Relaxed surfaces of Cr2ZrTe4 (Cm)

Miller indices refer to the conventional cell with roughly a = 14.8 Å, b = 4.0 Å, c = 7.0 Å, beta = 118.2°. A slab's termination, or an adsorbate's site, needn't be the most stable one. Unless it was free, the lattice is the bulk crystal's, which may come from another functional.

A (001) slab (4 Cr, 8 Te and 2 Zr atoms, net moment 15.9 μB), relaxed in r2SCAN+rVV10 with the first 6 atoms held:
14
Lattice="3.9829 0 0 1.9915 7.5252 0 0 0 24.6955" pbc="T T F"
Cr 3.983 3.045 10.739
Te 1.991 5.011 10.755
Te 1.991 1.02 11.089
Te 3.983 3.12 13.606
Zr 1.991 0.982 14.11
Te 1.991 6.472 14.097
Te 3.983 6.535 7.41
Te 3.983 2.465 7.857
Zr 1.991 4.517 8.086
Cr 1.991 7.514 9.346
Cr 1.991 4.044 15.598
Cr 1.991 7.067 16.721
Te 1.991 1.502 16.916
Te 3.983 5.178 17.314

A (51-1) slab (10 Cr, 20 Te and 5 Zr atoms, net moment 39.9 μB), relaxed in r2SCAN+rVV10 with the first 9 atoms held:
35
Lattice="8.0627 0 0 0.0698 9.4677 0 0 0 25.635" pbc="T T F"
Te 2.134 4.343 10.942
Te 0.227 7.142 12.295
Te 4.178 7.346 12.441
Cr 2.039 9.243 12.663
Cr 4.247 4.479 12.818
Zr 6.456 9.183 12.917
Te 4.082 1.664 13.058
Te 0.166 1.844 13.34
Te 6.322 4.643 14.693
Te 4.144 2.781 7.495
Te 0.061 2.842 7.592
Cr 6.021 4.696 8.034
Te 8.06 6.668 8.049
Zr 2.286 4.75 8.242
Te 4.226 6.766 8.221
Cr 0.108 9.45 8.23
Te 2.193 0.206 9.936
Te 6.034 0.377 10.049
Cr 3.999 2.326 10.249
Cr 6.207 6.972 10.289
Zr 0.25 2.205 10.481
Te 6.088 4.192 10.793
Te 2.171 4.859 14.696
Cr 8.093 6.771 15.09
Cr 2.244 1.959 15.328
Zr 4.517 6.691 15.334
Te 2.198 8.617 15.409
Te 6.214 8.901 15.746
Te 4.165 2.243 17.389
Zr 2.33 4.347 17.417
Cr 6.124 4.252 17.408
Cr 0.343 9.027 17.389
Te 0.212 2.359 17.578
Te 0.096 6.229 17.896
Te 4.284 6.225 18.185

A (110) slab (6 Cr, 12 Te and 3 Zr atoms, net moment 22.1 μB), relaxed in r2SCAN+rVV10 with the first 7 atoms held:
21
Lattice="7.0103 0 0 -3.3141 6.8507 0 0 0 25.4186" pbc="T T F"
Te 2.542 6.793 11.311
Cr 3.396 1.353 11.739
Te 1.323 3.19 12.298
Cr 3.753 4.575 12.718
Te -0.87 5.978 13.145
Zr 0.335 0.909 13.686
Te 4.695 2.297 14.108
Te 5.914 0.998 7.493
Te 1.643 3.999 8.076
Cr 3.631 2.199 8.336
Cr 3.556 5.698 8.996
Te 2.412 0.054 9.372
Zr 0.393 2.036 9.726
Te 4.807 3.515 10.368
Te 2.41 5.559 15.017
Cr 3.28 0.242 15.718
Te 1.301 2.297 16.053
Cr 3.862 3.525 16.458
Zr 6.925 0.151 17.025
Te -1.319 5.248 17.568
Te 4.539 1.325 18.009

A (31-1) slab (8 Cr, 16 Te and 4 Zr atoms, net moment 32 μB), relaxed in r2SCAN+rVV10 with the first 14 atoms held:
28
Lattice="7.6102 0 0 2.0106 7.808 0 0 0 26.0312" pbc="T T F"
Cr 6.579 2.246 10.58
Te 4.118 3.05 11.722
Te 5.349 6.777 11.93
Cr 2.792 5.574 11.964
Zr 1.715 1.29 12.223
Te 6.803 0.045 12.299
Te 8.061 3.968 12.371
Cr 5.537 4.546 13.66
Te 3.076 5.35 14.802
Cr 7.349 0.066 15.044
Te 2.296 1.269 15.011
Zr 8.283 3.59 15.303
Te 5.761 2.346 15.379
Te 7.019 6.268 15.451
Te 2.699 5.391 8.116
Te 5.081 0.707 8.313
Te 6.434 4.394 8.732
Cr 3.974 3.165 8.992
Zr 4.97 6.75 9.175
Te 1.511 1.564 9.269
Cr 9.163 7.287 9.563
Cr 4.552 6.914 16.892
Te 2.082 7.712 17.893
Cr 6.311 2.34 18.031
Te 1.213 3.579 18.128
Zr 7.294 5.973 18.2
Te 4.875 4.701 18.648
Te 4.136 0.72 18.731

A (11-1) slab (6 Cr, 12 Te and 3 Zr atoms, net moment 24 μB), relaxed in r2SCAN+rVV10 with the first 7 atoms held:
21
Lattice="7.6102 0 0 -3.5152 6.9454 0 0 0 24.3237" pbc="T T F"
Te 6.203 0.964 10.963
Te 0.865 4.17 11.023
Cr -1.692 3.585 12.075
Cr 1.053 1.605 12.203
Zr 0.284 6.652 12.292
Te 3.578 2.482 13.312
Te -2.238 6.01 13.361
Te -0.372 2.518 7.404
Te 1.535 6.39 7.448
Cr 7.5 0.038 8.714
Cr 4.832 1.894 8.655
Zr -0.554 4.922 8.8
Te 4.392 4.422 9.701
Te 2.474 0.803 9.81
Te -0.184 2.595 14.588
Te 1.835 5.83 14.67
Cr -0.779 5.236 15.529
Zr 4.828 1.546 15.616
Cr 2.274 3.276 15.732
Te 2.545 0.74 16.973
Te 4.738 4.041 16.956

A (100) slab (8 Cr, 16 Te and 4 Zr atoms, net moment 31.4 μB), relaxed in r2SCAN+rVV10 with the first 10 atoms held:
28
Lattice="7.0103 0 0 0 7.9658 0 0 0 28.1098" pbc="T T F"
Te 4.695 0 12.279
Te 4.695 3.983 12.279
Te 1.323 1.991 12.607
Te 1.323 5.974 12.607
Cr 3.753 1.991 14.055
Cr 3.753 5.974 14.055
Te 6.14 1.991 15.521
Te 6.14 5.974 15.521
Te 2.542 0 15.768
Te 2.542 3.983 15.768
Cr 0 0 7.9
Te 2.495 0 8.968
Te 2.467 3.983 8.981
Te 5.821 2.038 9.219
Te 5.821 5.928 9.219
Cr 3.427 2.019 10.679
Cr 3.427 5.947 10.679
Zr 0.299 0 10.849
Zr 0.352 3.983 10.787
Cr 0.089 0 17.197
Cr 0.032 3.983 17.294
Zr 4.03 2.023 17.41
Zr 4.03 5.943 17.41
Te 1.366 2.024 18.75
Te 1.366 5.942 18.75
Te 5.002 3.983 19.218
Te 4.912 0 19.253
Cr 0.45 0 20.202

A (201) slab (12 Cr, 24 Te and 6 Zr atoms, net moment 47.4 μB), relaxed in r2SCAN+rVV10 with the first 20 atoms held:
42
Lattice="7.9658 0 0 1.9915 12.5537 0 0 0 26.0158" pbc="T T F"
Te 3.983 3.107 11.19
Te 7.966 3.107 11.19
Cr 3.983 5.908 11.195
Cr 7.966 5.908 11.195
Te 3.983 8.737 11.16
Te 7.966 8.737 11.16
Zr 1.991 10.509 12.162
Zr 5.974 10.509 12.162
Te 1.991 0.068 12.762
Te 5.974 0.068 12.762
Te 1.991 6.032 13.201
Te 5.974 6.032 13.201
Cr 3.983 7.972 13.881
Cr 7.966 7.972 13.881
Te 3.983 2.758 14.821
Te 7.966 2.758 14.821
Te 1.991 9.682 14.851
Te 5.974 9.682 14.851
Cr 1.991 12.483 14.855
Cr 5.974 12.483 14.855
Te 1.991 2.402 7.261
Te 5.974 2.29 7.399
Cr 3.983 12.283 7.829
Zr 4.015 3.96 8.596
Zr 7.934 3.961 8.596
Te 1.991 6.033 9.023
Te 5.974 6.06 9.035
Te 1.975 12.062 9.581
Te 5.991 12.061 9.581
Cr 5.974 1.396 10.126
Cr 1.991 1.4 10.295
Zr 1.992 4.516 15.808
Zr 5.975 4.506 15.948
Te 4.009 6.648 16.414
Te 7.939 6.649 16.414
Te 3.983 12.521 16.911
Te 7.966 12.492 16.895
Cr 4.004 1.866 17.373
Cr 7.946 1.866 17.372
Cr 1.991 6.166 18.212
Te 1.992 3.436 18.531
Te 5.975 3.419 18.518

A (20-1) slab (4 Cr, 8 Te and 2 Zr atoms, net moment 15.7 μB), relaxed in r2SCAN+rVV10 with the first 6 atoms held:
14
Lattice="3.9829 0 0 1.9915 7.3451 0 0 0 25.9816" pbc="T T F"
Te 3.983 2.92 10.6
Te 3.983 6.51 11.242
Cr 1.991 1.814 12.225
Te 1.991 4.239 13.756
Te 3.983 0.979 14.103
Cr 3.983 6.314 14.064
Te 1.991 1.269 7.472
Cr 3.983 3.241 7.948
Te 1.991 5.067 7.859
Zr 3.983 0.241 9.407
Zr 3.983 3.404 15.846
Te 3.983 6.214 16.797
Te 1.991 2.27 17.597
Cr 1.991 4.893 17.868

A (31-3) slab (12 Cr, 24 Te and 6 Zr atoms, net moment 47.6 μB), relaxed in r2SCAN+rVV10 with the first 21 atoms held:
42
Lattice="9.468 0 0 0.5256 9.594 0 0 0 27.1753" pbc="T T F"
Cr 5.342 9.536 11.386
Te 4.733 6.741 11.459
Te 0.947 7.356 11.53
Te 9.385 1.659 11.565
Te 5.215 2.703 11.616
Cr 7.549 6.977 11.61
Zr 0.288 4.475 11.765
Cr 7.33 2.285 13.401
Te 2.935 0.104 13.545
Te 7.246 9.084 13.474
Te 2.43 4.002 13.58
Te 7.729 5.045 13.631
Cr 0.594 9.319 13.625
Zr 2.801 6.817 13.78
Cr 0.375 4.627 15.416
Te 9.234 1.832 15.489
Cr 2.582 2.068 15.639
Te 5.448 2.447 15.559
Te 4.944 6.344 15.595
Te 0.774 7.388 15.646
Zr 5.314 9.16 15.795
Te 5.814 2.19 7.143
Te 4.647 6.665 7.247
Zr 5.37 9.233 7.985
Cr 3.936 2.454 9.062
Te 2.205 4.452 9.375
Te 7.932 4.968 9.416
Cr 2.88 7.075 9.395
Cr 5.148 4.973 9.484
Te 2.629 0.21 9.572
Te 7.589 8.891 9.559
Zr 7.194 2.228 9.762
Cr 2.931 6.933 17.285
Te 2.315 4.214 17.527
Te 2.58 0.118 17.61
Te 7.58 8.752 17.581
Zr 7.166 1.996 17.695
Cr 5.158 4.528 17.72
Te 8.043 4.69 17.671
Cr 5.381 9.338 19.01
Te 4.582 6.763 19.393
Te 5.304 2.42 19.668

A (101) slab (10 Cr, 20 Te and 5 Zr atoms, net moment 39.5 μB), relaxed in r2SCAN+rVV10 with the first 14 atoms held:
35
Lattice="3.9829 0 0 0 19.4757 0 0 0 27.8848" pbc="T T F"
Te 0 2.702 12.219
Te 0 12.758 12.372
Cr 1.991 14.791 12.675
Cr 0 19.405 12.784
Zr 1.991 4.63 12.869
Te 0 6.818 13.062
Te 0 16.653 13.307
Te 1.991 9.847 14.578
Te 1.991 0.429 14.732
Cr 0 2.461 15.034
Cr 1.991 7.075 15.144
Zr 0 11.776 15.229
Te 1.991 13.964 15.421
Te 1.991 4.323 15.666
Te 0 7.93 7.547
Zr 1.991 9.795 8.344
Te 0 11.958 8.318
Te 1.991 15.121 9.76
Te 1.991 5.689 10.11
Cr 0 7.553 10.378
Cr 1.991 12.29 10.423
Zr 0 17.001 10.604
Te 1.991 19.126 10.61
Te 1.991 9.454 11.035
Te 0 16.936 16.78
Te 0 7.562 17.171
Cr 1.991 9.544 17.244
Cr 0 14.145 17.546
Zr 1.991 18.8 17.523
Te 0 1.614 17.782
Te 0 11.333 18.052
Te 1.991 14.623 19.508
Cr 0 16.596 19.5
Cr 1.991 1.472 19.654
Te 1.991 18.32 20.397

A (20-3) slab (10 Cr, 20 Te and 5 Zr atoms, net moment 39.6 μB), relaxed in r2SCAN+rVV10 with the first 16 atoms held:
35
Lattice="3.9829 0 0 1.9915 20.0831 0 0 0 28.3081" pbc="T T F"
Cr 1.991 9.063 11.656
Te 3.983 17.175 12.076
Te 3.983 7.24 12.605
Zr 1.991 15.292 13.206
Te 1.991 3.772 13.361
Cr 1.991 18.607 13.61
Te 3.983 13.349 13.812
Cr 3.983 1.894 13.944
Te 1.991 10.007 14.364
Te 1.991 0.071 14.893
Zr 3.983 8.123 15.494
Te 1.991 16.686 15.649
Cr 3.983 11.438 15.898
Te 1.991 6.18 16.1
Cr 3.983 14.808 16.232
Te 3.983 2.838 16.652
Te 1.991 11.59 7.639
Zr 3.983 9.754 8.789
Te 1.991 7.711 9.082
Cr 3.983 12.897 9.281
Te 3.983 4.21 9.711
Te 1.991 14.332 10.35
Zr 1.991 2.489 10.972
Cr 1.991 5.734 11.248
Te 3.983 10.932 11.24
Te 3.983 0.461 11.411
Te 1.991 13.098 17.246
Zr 1.991 0.953 17.816
Te 3.983 9.526 17.984
Cr 1.991 4.43 18.219
Cr 1.991 7.622 18.387
Te 1.991 19.058 18.452
Te 3.983 6.043 19.536
Cr 3.983 0.931 20.256
Te 1.991 2.659 20.323

A (010) slab (12 Cr, 24 Te and 6 Zr atoms, net moment 48 μB), relaxed in r2SCAN+rVV10:
42
Lattice="7.0103 0 0 0.3821 13.1098 0 0 0 24.9573" pbc="T T F"
Te 1.944 1.8 6.986
Te 4.569 4.811 7.262
Te 5.417 11.494 7.262
Te 2.627 8.389 7.393
Cr 0.072 0.029 7.887
Zr 6.9 3.402 7.942
Cr 0.378 9.792 8.001
Cr 3.303 3.173 9.198
Zr 4.119 9.93 9.245
Cr 3.736 6.606 9.275
Te 1.318 5.155 9.487
Te 5.662 1.62 9.625
Te 6.162 8.004 9.583
Te 1.608 11.477 9.719
Te 4.674 4.799 11.321
Te 2.433 1.571 11.384
Te 2.624 8.289 11.415
Te 5.105 11.642 11.458
Zr 0.285 3.404 11.561
Cr 7.186 9.76 11.553
Cr 0.117 0.035 11.652
Cr 3.813 6.59 13.306
Cr 3.489 3.205 13.404
Zr 3.982 9.959 13.396
Te 5.938 1.734 13.542
Te 1.409 5.087 13.5
Te 6.13 8.126 13.574
Te 1.36 11.354 13.636
Te 4.922 4.923 15.238
Te 2.348 8.175 15.333
Te 2.466 1.449 15.374
Te 5.015 11.71 15.47
Cr 0.04 0.051 15.682
Zr 0.423 3.375 15.713
Cr 7 9.728 15.759
Cr 3.692 3.237 16.956
Zr 3.586 9.957 17.016
Cr 3.768 6.583 17.07
Te 5.941 1.834 17.564
Te 1.721 4.939 17.695
Te 1.255 11.366 17.696
Te 5.64 8.355 17.971
